Relaxed crystal structures

CuGa3P2Te2 (P-4m2), relaxed in r2SCAN:
{"group": "P-4m2", "cell": {"a": 4.028, "c": 11.614}, "sites": [["Cu", "1a", 0, 0, 0], ["Ga", "1d", 0, 0, 0.5], ["Ga", "2f", 0.5, 0.5, 0.2746], ["P", "2g", 0, 0.5, 0.3869], ["Te", "2g", 0, 0.5, 0.8689]]}
